Relaxed structures from a DFT study of Mg at the coincidence interface of Rh(111) with O-terminated α-quartz SiO2(0001)

They can include metastable forms and reference structures, such as a clean host or a free molecule. Learned potentials proposed many of the starting structures, and made any amorphous part.

A periodic cell (MgO48Rh92Si20), relaxed in r2SCAN with the first 25 atoms held:
161
Lattice="9.4058 2.3273 0 -6.7184 6.982 0 1.2485 0.1723 25.9086" pbc="T T T"
Si 6.759 2.801 22.11
Si -1.368 5.138 22.058
Si 3.538 5.823 22.062
Si 2.086 1.313 22.208
O 3.373 4.377 22.746
O -1.417 3.805 22.944
O 6.399 4.162 22.872
O -1.533 6.417 23.088
O -4.511 6.906 23.083
O 6.554 1.607 23.213
O 1.36 2.375 23.244
O 3.611 6.901 23.314
Rh -2.983 6.443 24.559
Rh 3.714 4.147 24.734
Rh -0.254 1.803 24.829
Rh 5.121 1.808 24.815
Rh 1.062 4.144 24.845
Rh 6.403 4.155 24.824
Rh -0.327 6.392 24.82
Rh 5.032 6.444 24.834
Rh 1.053 8.769 24.837
Rh 3.719 8.832 24.817
Rh 2.431 1.874 24.937
Rh -1.655 4.065 24.865
Rh 2.333 6.461 24.858
Rh 2.524 0.868 1.033
Rh 3.839 3.201 1.03
Rh 6.534 3.212 1.032
Rh -2.906 5.522 1.047
Rh -0.204 5.517 1.024
Rh 5.156 5.527 1.04
Rh 1.169 7.865 1.039
Rh -0.177 0.852 1.097
Rh -1.546 3.201 1.099
Rh 1.173 3.208 1.101
Rh 2.495 5.52 1.104
Rh -1.53 7.836 1.109
Rh 3.862 7.857 1.052
Rh 2.522 2.403 3.235
Rh 7.888 2.398 3.23
Rh -4.205 4.744 3.229
Rh 1.17 4.739 3.248
Rh 3.86 4.729 3.244
Rh -0.176 7.05 3.239
Rh -5.543 7.056 3.238
Rh -0.169 2.403 3.252
Rh 5.21 2.4 3.261
Rh -1.525 4.723 3.264
Rh 6.551 4.726 3.253
Rh -2.848 7.055 3.27
Rh 2.515 7.056 3.275
Rh 1.194 1.627 5.434
Rh 3.87 1.629 5.448
Rh 6.559 1.632 5.434
Rh -2.856 3.954 5.443
Rh -0.161 3.952 5.432
Rh 2.529 3.954 5.436
Rh 5.215 3.958 5.433
Rh 7.911 3.956 5.439
Rh -4.188 6.285 5.448
Rh -1.5 6.274 5.445
Rh 1.195 6.286 5.434
Rh 3.874 6.283 5.444
Rh 2.539 8.611 5.441
Rh -0.135 0.855 7.624
Rh 2.542 0.856 7.64
Rh -1.474 3.176 7.648
Rh 1.196 3.186 7.621
Rh 3.87 3.189 7.632
Rh 6.582 3.182 7.621
Rh -2.82 5.504 7.645
Rh -0.131 5.51 7.596
Rh 5.231 5.516 7.615
Rh -1.486 7.838 7.634
Rh 1.212 7.839 7.614
Rh 2.547 5.512 7.655
Rh 3.889 7.842 7.657
Rh 5.23 2.44 9.747
Rh -0.114 2.409 9.84
Rh 2.567 2.409 9.849
Rh 7.971 2.413 9.79
Rh -1.468 4.711 9.832
Rh 1.247 4.703 9.807
Rh 3.891 4.734 9.82
Rh 6.605 4.729 9.787
Rh -0.113 7.009 9.751
Rh -2.816 7.053 9.805
Rh 5.248 7.066 9.798
Rh -5.487 7.052 9.862
Rh 2.586 7.06 9.89
Rh 6.601 1.613 11.758
Rh 3.933 1.643 11.92
Rh 5.286 3.931 11.9
Rh -2.771 3.955 11.928
Rh 1.22 6.296 11.919
Rh 1.243 1.638 11.956
Rh -0.096 3.946 11.975
Rh 7.953 3.968 12.02
Rh -1.483 6.283 11.951
Rh 3.942 6.298 11.995
Rh -4.17 6.292 12.059
Rh 2.566 8.636 12.06
Rh 2.688 3.885 12.377
O 1.016 4.974 13.531
O 5.459 5.823 13.597
O 4.727 1.507 13.846
O 7.912 4.011 14.078
O 2.454 8.781 14.109
Mg 6.983 1.929 14.225
O -3.902 6.081 14.203
O 3.381 3.734 14.308
Rh -1.932 6.594 14.443
Si 5.681 6.882 14.795
O 0.014 7.073 14.809
Si 9.02 3.191 14.925
Si 4.192 2.571 14.997
Si 0.959 5.772 14.956
O -2.138 4.708 15.35
O 0.919 1.641 15.447
O 2.414 6.224 15.443
O 5.671 2.973 15.633
O 3.458 1.664 16.12
O 0.345 4.788 16.095
O 4.895 6.404 16.111
O 8.134 2.663 16.232
Si 1.957 1.443 16.679
Si -1.14 4.659 16.684
Si 3.42 6.06 16.678
Si 6.666 2.643 16.904
O 3.346 4.576 17.317
O -4.936 6.945 17.287
O -1.295 3.221 17.359
O -0.395 8.151 17.385
O -1.485 5.839 17.74
O 1.733 2.527 17.845
O 3.063 7.12 17.843
O 6.491 3.666 18.109
Si 2.527 3.782 18.481
Si -0.985 7.183 18.52
Si 3.687 8.472 18.462
Si 7.264 4.984 18.617
O 6.142 6.059 18.978
O 9.202 2.376 19.068
O 1.398 4.706 19.14
O -2.224 7.889 19.274
O 3.579 3.327 19.607
O 0.212 6.944 19.567
O 4.714 8.127 19.65
O -1.149 2.34 19.848
Si 5.662 6.964 20.221
Si 1.043 5.773 20.295
Si 4.353 2.123 20.353
Si 9.078 3.357 20.355
O 5.816 2.603 20.806
O 1.158 1.342 20.877
O -2.458 5.321 20.891
O 2.371 6.297 21.03
O 4.915 5.999 21.247
O 0.101 5.118 21.402
O 8.281 2.676 21.57
O 3.563 1.644 21.668

A periodic cell (MgO48Rh91Si20), relaxed in r2SCAN with the first 25 atoms held:
160
Lattice="9.4058 2.3273 0 -6.7184 6.982 0 1.2485 0.1723 25.9086" pbc="T T T"
Si 6.759 2.801 22.11
Si -1.368 5.138 22.058
Si 3.538 5.823 22.062
Si 2.086 1.313 22.208
O 3.373 4.377 22.746
O -1.417 3.805 22.944
O 6.399 4.162 22.872
O -1.533 6.417 23.088
O -4.511 6.906 23.083
O 6.554 1.607 23.213
O 1.36 2.375 23.244
O 3.611 6.901 23.314
Rh -2.983 6.443 24.559
Rh 3.714 4.147 24.734
Rh -0.254 1.803 24.829
Rh 5.121 1.808 24.815
Rh 1.062 4.144 24.845
Rh 6.403 4.155 24.824
Rh -0.327 6.392 24.82
Rh 5.032 6.444 24.834
Rh 1.053 8.769 24.837
Rh 3.719 8.832 24.817
Rh 2.431 1.874 24.937
Rh -1.655 4.065 24.865
Rh 2.333 6.461 24.858
Rh 2.506 0.869 1.044
Rh 3.824 3.201 1.036
Rh 6.519 3.211 1.039
Rh -0.218 5.518 1.03
Rh 5.141 5.527 1.047
Rh 1.153 7.864 1.047
Rh -0.194 0.853 1.104
Rh -1.564 3.201 1.106
Rh 1.154 3.206 1.113
Rh -2.923 5.523 1.055
Rh 2.477 5.518 1.113
Rh -1.548 7.835 1.118
Rh 3.843 7.856 1.063
Rh 7.855 2.399 3.242
Rh -4.242 4.744 3.244
Rh -0.204 2.405 3.268
Rh 2.485 2.404 3.259
Rh 5.175 2.4 3.273
Rh -1.561 4.724 3.28
Rh 1.134 4.74 3.27
Rh 3.825 4.727 3.254
Rh 6.513 4.724 3.267
Rh -5.577 7.058 3.257
Rh -2.883 7.056 3.289
Rh -0.21 7.052 3.255
Rh 2.478 7.055 3.289
Rh 1.139 1.633 5.464
Rh 3.821 1.629 5.471
Rh 6.508 1.634 5.46
Rh -2.907 3.949 5.461
Rh -0.209 3.959 5.458
Rh 2.479 3.956 5.465
Rh 5.163 3.955 5.456
Rh 7.856 3.954 5.458
Rh -4.242 6.287 5.468
Rh -1.546 6.278 5.471
Rh 1.144 6.291 5.462
Rh 3.821 6.284 5.463
Rh 2.481 8.614 5.463
Rh -0.199 5.521 7.637
Rh 5.165 5.516 7.635
Rh -0.209 0.86 7.652
Rh 2.465 0.853 7.666
Rh -1.54 3.176 7.655
Rh 1.13 3.192 7.674
Rh 3.809 3.187 7.661
Rh 6.514 3.18 7.668
Rh -2.894 5.502 7.655
Rh 2.471 5.5 7.688
Rh -1.554 7.841 7.667
Rh 1.142 7.842 7.654
Rh 3.808 7.834 7.677
Rh 5.141 2.426 9.81
Rh -1.537 4.684 9.843
Rh 6.49 4.707 9.842
Rh -5.579 7.041 9.846
Rh -2.904 7.046 9.806
Rh -0.204 7.061 9.815
Rh 5.161 7.06 9.808
Rh -0.202 2.402 9.868
Rh 2.451 2.413 9.928
Rh 7.842 2.393 9.889
Rh 1.149 4.734 9.908
Rh 3.781 4.729 9.861
Rh 2.479 7.039 9.937
Rh 3.843 1.579 11.912
Rh -2.895 3.96 11.924
Rh -1.551 6.23 11.897
Rh 1.099 1.537 12.015
Rh 6.466 1.704 12
Rh -0.194 3.987 12.033
Rh 5.157 3.962 11.956
Rh 7.837 4.01 12.029
Rh 3.864 6.349 12.012
Rh 2.456 8.597 12.04
Rh -4.19 6.306 12.065
Rh 1.086 6.425 12.066
Mg 2.484 3.946 12.557
O 5.41 6.001 13.625
O 5.044 1.405 13.72
O 9.821 2.516 13.718
O 3.93 3.676 13.795
O 1.04 4.185 13.825
O 7.92 4.322 14.002
O 0.365 6.7 14.156
O -3.706 6.213 14.261
Rh -1.673 6.527 14.336
Si 4.434 2.54 14.794
Si 8.959 3.393 14.804
Si -3.625 4.677 14.832
Si 1.099 5.429 14.861
O -2.017 4.71 15.345
O 2.593 5.913 15.267
O 0.693 1.878 15.625
O 3.326 1.797 15.706
O 5.625 3.085 15.712
O 8.174 2.471 15.902
O 4.981 6.519 16.134
O 0.398 5.007 16.264
Si 1.962 1.564 16.559
Si 3.491 6.081 16.599
Si 6.77 2.517 16.695
Si -1.099 4.695 16.743
O -4.863 7.052 17.181
O -0.374 8.019 17.174
O -1.233 3.237 17.365
O 3.484 4.692 17.414
O 2.998 7.258 17.584
O 1.952 2.583 17.802
O -1.56 5.828 17.805
O 6.79 3.466 17.998
Si 3.757 8.498 18.301
Si -0.962 7.209 18.447
Si 2.622 3.858 18.504
Si 7.354 4.856 18.567
O 9.3 2.335 19.043
O 6.163 5.829 19.002
O 1.428 4.728 19.136
O -2.167 7.994 19.188
O 4.807 7.995 19.414
O 0.233 6.979 19.508
O 3.607 3.408 19.69
O -1.067 2.287 19.823
Si 5.699 6.87 20.142
Si 4.365 2.149 20.344
Si 9.113 3.287 20.334
Si 1.042 5.806 20.271
O 5.826 2.611 20.812
O 1.179 1.28 20.881
O -2.459 5.262 20.869
O 2.359 6.312 21.046
O 4.896 6.02 21.232
O 0.09 5.162 21.382
O 3.568 1.622 21.645
O 8.28 2.646 21.555

A periodic cell (MgO48Rh91Si20), relaxed in r2SCAN with the first 25 atoms held:
160
Lattice="9.4058 2.3273 0 -6.7184 6.982 0 1.2485 0.1723 25.9086" pbc="T T T"
Si 6.759 2.801 22.11
Si -1.368 5.138 22.058
Si 3.538 5.823 22.062
Si 2.086 1.313 22.208
O 3.373 4.377 22.746
O -1.417 3.805 22.944
O 6.399 4.162 22.872
O -1.533 6.417 23.088
O -4.511 6.906 23.083
O 6.554 1.607 23.213
O 1.36 2.375 23.244
O 3.611 6.901 23.314
Rh -2.983 6.443 24.559
Rh 3.714 4.147 24.734
Rh -0.254 1.803 24.829
Rh 5.121 1.808 24.815
Rh 1.062 4.144 24.845
Rh 6.403 4.155 24.824
Rh -0.327 6.392 24.82
Rh 5.032 6.444 24.834
Rh 1.053 8.769 24.837
Rh 3.719 8.832 24.817
Rh 2.431 1.874 24.937
Rh -1.655 4.065 24.865
Rh 2.333 6.461 24.858
Rh 2.513 0.88 1.046
Rh 3.829 3.209 1.034
Rh 6.524 3.221 1.039
Rh -0.214 5.526 1.029
Rh 5.145 5.536 1.049
Rh 1.159 7.874 1.046
Rh -0.187 0.863 1.105
Rh -1.556 3.21 1.1
Rh 1.164 3.217 1.11
Rh -2.917 5.533 1.051
Rh 2.484 5.53 1.114
Rh -1.541 7.848 1.116
Rh 3.849 7.868 1.054
Rh 7.868 2.417 3.239
Rh -4.228 4.761 3.238
Rh -0.196 7.07 3.25
Rh -0.193 2.424 3.263
Rh 2.497 2.424 3.255
Rh 5.188 2.421 3.272
Rh -1.548 4.742 3.271
Rh 3.839 4.749 3.26
Rh 6.528 4.743 3.265
Rh 1.146 4.759 3.266
Rh -5.564 7.077 3.254
Rh -2.871 7.076 3.283
Rh 2.494 7.074 3.287
Rh -0.187 3.987 5.448
Rh 1.159 1.658 5.463
Rh 3.842 1.654 5.464
Rh 6.531 1.659 5.453
Rh -2.875 3.977 5.456
Rh 2.499 3.983 5.453
Rh 5.176 3.981 5.462
Rh 7.875 3.98 5.454
Rh -4.222 6.311 5.454
Rh -1.532 6.309 5.456
Rh 1.164 6.317 5.461
Rh 3.841 6.321 5.473
Rh 2.501 8.642 5.458
Rh -1.519 3.217 7.644
Rh -0.17 5.552 7.632
Rh 5.191 5.552 7.637
Rh 1.171 7.88 7.649
Rh -0.179 0.896 7.655
Rh 2.488 0.893 7.661
Rh 1.152 3.221 7.658
Rh 3.839 3.221 7.655
Rh 6.548 3.218 7.652
Rh -2.869 5.54 7.652
Rh 2.498 5.541 7.682
Rh -1.527 7.869 7.658
Rh 3.839 7.871 7.67
Rh 5.194 2.459 9.783
Rh -1.5 4.726 9.835
Rh 3.817 4.774 9.843
Rh 6.526 4.753 9.827
Rh -2.892 7.099 9.802
Rh -0.168 7.098 9.801
Rh 5.186 7.106 9.804
Rh -0.16 2.419 9.872
Rh 2.481 2.415 9.889
Rh 7.887 2.441 9.886
Rh 1.195 4.757 9.88
Rh -5.555 7.121 9.883
Rh 2.51 7.108 9.942
Rh 3.856 1.617 11.912
Rh -2.837 4.015 11.928
Rh 5.197 4.004 11.921
Rh -1.532 6.293 11.88
Rh 6.522 1.716 11.985
Rh -0.168 4.03 11.974
Rh 7.846 4.043 12.001
Rh 2.527 4.054 12.047
Rh -4.177 6.361 12.02
Rh 3.892 6.403 12.024
Rh 2.527 8.717 12.008
Rh 1.13 6.41 12.059
O 5.422 6.067 13.611
Mg 1.581 1.814 13.655
O 3.989 3.735 13.689
O 5.145 1.422 13.772
O 1.19 3.854 13.835
O 9.752 2.472 13.853
O 7.818 4.255 14.018
O 0.449 6.439 14.106
O -3.67 6.282 14.302
Rh -1.608 6.502 14.34
Si 4.39 2.562 14.699
Si -3.617 4.729 14.819
Si 1.188 5.18 14.819
Si 8.743 3.264 14.854
O 3.011 1.873 15.332
O -2.006 4.688 15.321
O 2.641 5.717 15.293
O 0.534 1.784 15.648
O 7.938 2.394 15.942
O 5.353 3.071 15.871
O 4.988 6.56 16.121
O 0.417 4.795 16.204
Si 1.885 1.57 16.52
Si 3.516 6.084 16.597
Si -1.092 4.581 16.709
Si 6.561 2.479 16.773
O -4.83 7.087 17.187
O -0.561 7.963 17.183
O -1.31 3.115 17.301
O 3.572 4.789 17.547
O 2.973 7.323 17.484
O 2.039 2.651 17.67
O -1.502 5.688 17.821
O 6.687 3.408 18.076
Si 3.756 8.501 18.277
Si 2.676 3.863 18.514
Si -0.995 7.096 18.476
Si 7.312 4.809 18.57
O 9.313 2.348 19.023
O 6.162 5.822 19
O 1.445 4.654 19.168
O -2.184 7.847 19.273
O 4.797 7.964 19.376
O 0.276 6.932 19.453
O 3.631 3.302 19.662
O -1.066 2.276 19.795
Si 5.698 6.863 20.139
Si 9.121 3.288 20.33
Si 1.057 5.773 20.267
Si 4.382 2.07 20.366
O 5.84 2.563 20.807
O 1.192 1.284 20.865
O -2.461 5.259 20.862
O 2.368 6.303 21.029
O 4.893 6.016 21.223
O 0.085 5.163 21.372
O 8.283 2.652 21.545
O 3.578 1.613 21.679

A periodic cell (MgO48Rh92Si20), relaxed in r2SCAN with the first 25 atoms held:
161
Lattice="9.4058 2.3273 0 -6.7184 6.982 0 1.2485 0.1723 25.9086" pbc="T T T"
Si 6.759 2.801 22.11
Si -1.368 5.138 22.058
Si 3.538 5.823 22.062
Si 2.086 1.313 22.208
O 3.373 4.377 22.746
O -1.417 3.805 22.944
O 6.399 4.162 22.872
O -1.533 6.417 23.088
O -4.511 6.906 23.083
O 6.554 1.607 23.213
O 1.36 2.375 23.244
O 3.611 6.901 23.314
Rh -2.983 6.443 24.559
Rh 3.714 4.147 24.734
Rh -0.254 1.803 24.829
Rh 5.121 1.808 24.815
Rh 1.062 4.144 24.845
Rh 6.403 4.155 24.824
Rh -0.327 6.392 24.82
Rh 5.032 6.444 24.834
Rh 1.053 8.769 24.837
Rh 3.719 8.832 24.817
Rh 2.431 1.874 24.937
Rh -1.655 4.065 24.865
Rh 2.333 6.461 24.858
Rh 2.526 0.868 1.035
Rh 3.842 3.199 1.03
Rh 6.537 3.212 1.032
Rh -2.903 5.522 1.044
Rh -0.2 5.515 1.026
Rh 5.158 5.528 1.039
Rh 1.172 7.866 1.039
Rh 3.863 7.857 1.05
Rh -0.175 0.853 1.099
Rh -1.542 3.201 1.099
Rh 1.176 3.207 1.105
Rh 2.498 5.518 1.105
Rh -1.526 7.836 1.108
Rh 2.527 2.401 3.242
Rh 7.893 2.397 3.232
Rh -4.198 4.743 3.222
Rh 3.869 4.725 3.241
Rh 6.558 4.724 3.25
Rh -5.54 7.055 3.238
Rh -0.168 7.05 3.241
Rh -0.163 2.404 3.259
Rh 5.217 2.397 3.263
Rh -1.516 4.726 3.264
Rh 1.18 4.739 3.256
Rh -2.843 7.056 3.268
Rh 2.521 7.053 3.274
Rh 1.201 1.622 5.441
Rh 6.57 1.631 5.444
Rh 2.543 3.949 5.439
Rh -2.842 3.954 5.432
Rh -0.151 3.956 5.439
Rh 5.228 3.954 5.435
Rh 7.918 3.954 5.443
Rh -4.179 6.279 5.436
Rh -1.49 6.278 5.445
Rh 1.204 6.288 5.442
Rh 3.886 6.28 5.437
Rh 2.543 8.608 5.442
Rh 3.885 1.626 5.454
Rh -0.135 0.85 7.632
Rh 2.555 0.852 7.635
Rh -1.47 3.178 7.641
Rh 1.206 3.186 7.617
Rh 3.902 3.177 7.646
Rh 6.594 3.175 7.641
Rh -2.81 5.505 7.63
Rh -0.116 5.522 7.617
Rh 2.567 5.509 7.645
Rh 5.246 5.509 7.607
Rh 1.221 7.84 7.635
Rh 3.9 7.839 7.639
Rh -1.464 7.836 7.653
Rh -0.104 2.415 9.806
Rh 2.586 2.392 9.811
Rh 5.279 2.416 9.819
Rh -1.475 4.728 9.814
Rh 1.257 4.725 9.775
Rh 3.928 4.731 9.804
Rh 6.626 4.726 9.796
Rh -5.488 7.035 9.83
Rh -2.809 7.041 9.802
Rh -0.104 7.051 9.826
Rh 5.257 7.062 9.779
Rh 7.96 2.405 9.859
Rh 2.59 7.058 9.884
Rh 1.262 1.639 11.902
Rh 3.937 1.632 11.902
Rh 5.319 3.936 11.933
Rh -2.777 3.963 11.923
Rh -0.068 3.983 11.895
Rh 1.274 6.253 11.938
Rh 6.626 1.625 11.975
Rh 2.658 3.897 12.02
Rh 7.997 4.016 12.02
Rh -4.167 6.282 12.037
Rh -1.485 6.281 11.97
Rh 3.943 6.278 11.976
Rh 2.582 8.629 12.027
O 0.837 5.096 13.646
O 5.446 5.773 13.598
O 4.494 1.521 13.818
O -0.817 2.14 14.004
O 2.577 8.809 14.013
O -3.999 6.044 14.17
Rh -2.051 6.647 14.428
O 2.87 3.478 14.452
Mg 0.903 3.266 14.552
Si 5.593 6.862 14.786
O -0.178 7.272 14.817
Si 8.968 3.131 14.857
Si 4.016 2.527 15.028
Si 0.785 6.033 14.98
O -2.245 4.737 15.378
O 0.907 1.507 15.602
O 2.241 6.369 15.551
O 5.363 3.167 15.661
O 0.248 4.786 15.996
O 7.96 2.792 16.06
O 4.763 6.374 16.07
O 3.463 1.483 16.176
Si 6.503 2.695 16.72
Si -1.227 4.691 16.685
Si 3.311 6.05 16.702
Si 1.994 1.278 16.801
O 3.199 4.537 17.265
O -0.453 8.212 17.318
O -1.303 3.252 17.36
O -4.909 6.786 17.378
O -1.492 5.885 17.723
O 1.758 2.418 17.914
O 6.452 3.675 18.004
O 3.048 7.022 17.963
Si 2.497 3.738 18.497
Si -0.97 7.241 18.476
Si 7.226 4.951 18.576
Si 3.664 8.381 18.563
O 6.122 6.046 18.97
O 9.193 2.344 19.088
O 1.353 4.639 19.165
O -2.206 7.897 19.28
O 0.256 6.95 19.484
O 3.603 3.349 19.594
O 8.217 4.627 19.812
O 4.675 8.084 19.767
Si 5.668 6.917 20.248
Si 4.36 2.135 20.349
Si 1.043 5.778 20.268
Si 9.065 3.35 20.354
O 5.824 2.609 20.802
O 1.143 1.353 20.88
O -2.45 5.293 20.886
O 2.39 6.28 20.997
O 4.939 5.946 21.277
O 0.099 5.178 21.404
O 8.284 2.676 21.584
O 3.557 1.654 21.656

A slab (MgO48Rh91Si20, net moment 0.5 μB), relaxed in r2SCAN with the first 25 atoms held:
160
Lattice="9.4058 2.3273 0 -6.7184 6.982 0 0 0 39.36" pbc="T T F"
Si 6.759 2.801 15.211
Si -1.368 5.138 15.159
Si 3.538 5.823 15.162
Si 2.086 1.313 15.308
O 3.373 4.377 15.846
O -1.417 3.805 16.044
O 6.399 4.162 15.973
O -1.533 6.417 16.189
O -4.511 6.906 16.183
O 1.36 2.375 16.344
O -0.164 8.589 16.314
O 3.611 6.901 16.414
Rh -2.983 6.443 17.659
Rh 3.714 4.147 17.835
Rh -0.254 1.803 17.93
Rh 5.121 1.808 17.916
Rh 1.062 4.144 17.946
Rh 6.403 4.155 17.924
Rh -0.327 6.392 17.92
Rh 5.032 6.444 17.935
Rh -5.687 6.505 17.917
Rh 1.053 8.769 17.938
Rh 2.431 1.874 18.037
Rh -1.655 4.065 17.965
Rh 2.333 6.461 17.959
O -1.007 1.521 6.521
O 3.761 2.567 6.517
O -4.145 4.892 6.536
O 0.379 6.106 6.496
O 3.199 3.739 7.465
O -4.701 6.04 7.515
O -0.065 7.268 7.518
O -1.517 2.644 7.556
Si 0.859 6.034 8.039
Si -0.591 1.414 8.082
Si 4.127 2.559 8.094
Si -3.8 4.825 8.115
O 2.368 6.275 8.486
O 0.897 1.685 8.582
O 5.585 2.906 8.631
O -2.351 5.135 8.694
O 3.456 1.508 9.117
O 8.156 2.643 9.063
O 0.23 5.002 9.103
O 4.898 6.1 9.111
Si 1.97 1.363 9.739
Si 6.691 2.545 9.745
Si 3.394 5.958 9.687
Si -1.219 4.814 9.789
O 3.217 4.477 10.312
O -4.934 6.85 10.316
O -0.268 8.048 10.332
O -1.294 3.298 10.35
O 3.128 7.01 10.888
O 1.786 2.4 10.972
O 6.606 3.58 10.982
O -1.406 5.822 11.04
Si -5.676 6.041 11.508
Si -2.097 2.579 11.566
Si 2.479 3.736 11.557
Si -0.882 7.244 11.596
O -3.241 3.575 12.083
O 1.359 4.683 12.22
O 2.534 9.225 12.165
O -2.12 8.007 12.301
O 3.557 3.38 12.705
O -4.616 5.712 12.669
O 0.304 7.034 12.674
O -1.085 2.243 12.788
Si -3.703 4.544 13.283
Si -0.312 0.955 13.396
Si 4.354 2.174 13.424
Si 1.047 5.782 13.366
O 5.796 2.666 13.923
O 1.147 1.294 13.987
O -2.454 5.268 13.988
O 2.384 6.269 14.118
O 4.922 5.984 14.359
O 0.096 5.16 14.494
O 8.266 2.673 14.64
O 3.553 1.639 14.725
Rh 5.075 3.373 20.045
Rh 7.771 3.384 20.047
Rh 1.031 5.691 20.043
Rh 1.056 1.028 20.119
Rh 3.758 1.04 20.054
Rh -3.014 3.375 20.058
Rh -0.312 3.373 20.117
Rh 2.404 3.379 20.122
Rh -4.314 5.702 20.071
Rh -1.672 5.696 20.059
Rh 3.727 5.69 20.123
Rh -0.295 8.009 20.127
Rh 2.404 8.038 20.059
Rh -1.638 2.573 22.277
Rh 1.047 2.578 22.29
Rh 3.738 2.573 22.259
Rh 6.426 2.576 22.283
Rh 9.106 2.571 22.258
Rh -2.986 4.916 22.252
Rh -0.307 4.899 22.289
Rh 2.388 4.91 22.283
Rh 5.079 4.901 22.267
Rh -4.326 7.229 22.268
Rh -1.628 7.231 22.293
Rh 1.043 7.225 22.275
Rh 3.733 7.228 22.298
Rh -0.296 1.801 24.477
Rh 2.397 1.798 24.476
Rh 5.077 1.8 24.477
Rh -1.649 4.13 24.471
Rh 1.045 4.13 24.478
Rh 3.737 4.123 24.466
Rh 6.42 4.13 24.469
Rh -5.67 6.455 24.474
Rh -2.985 6.454 24.469
Rh -0.297 6.453 24.482
Rh 2.393 6.458 24.476
Rh 5.078 6.454 24.474
Rh 1.045 8.784 24.474
Rh 1.044 1.033 26.671
Rh 3.734 1.025 26.674
Rh -0.296 3.35 26.683
Rh -2.981 3.351 26.666
Rh 2.384 3.36 26.672
Rh 5.075 3.353 26.673
Rh 7.768 3.355 26.675
Rh -4.328 5.68 26.679
Rh -1.634 5.68 26.679
Rh 1.047 5.687 26.675
Rh 3.736 5.681 26.686
Rh -0.294 8.013 26.691
Rh 2.397 8.016 26.671
Rh 3.733 2.574 28.849
Rh -2.979 4.906 28.85
Rh -1.642 2.585 28.87
Rh 1.055 2.576 28.87
Rh 6.423 2.581 28.858
Rh 9.106 2.579 28.864
Rh -0.298 4.906 28.856
Rh 2.392 4.907 28.857
Rh 5.082 4.904 28.857
Rh -4.325 7.236 28.851
Rh -1.641 7.234 28.878
Rh 1.048 7.238 28.853
Rh 3.736 7.235 28.862
Rh -0.294 1.803 31.016
Rh 2.387 1.801 31.02
Rh 5.074 1.863 31.019
Rh -1.639 4.132 31.023
Rh 1.05 4.127 31.014
Rh 3.729 4.132 31.011
Rh 6.425 4.136 31.017
Rh -3.032 6.427 31.019
Rh -0.243 6.43 31.02
Rh -5.678 6.458 31.013
Rh 2.396 6.462 31.012
Rh 5.077 6.452 31.012
Rh 1.047 8.79 31.022
Mg -1.634 7.232 33.024
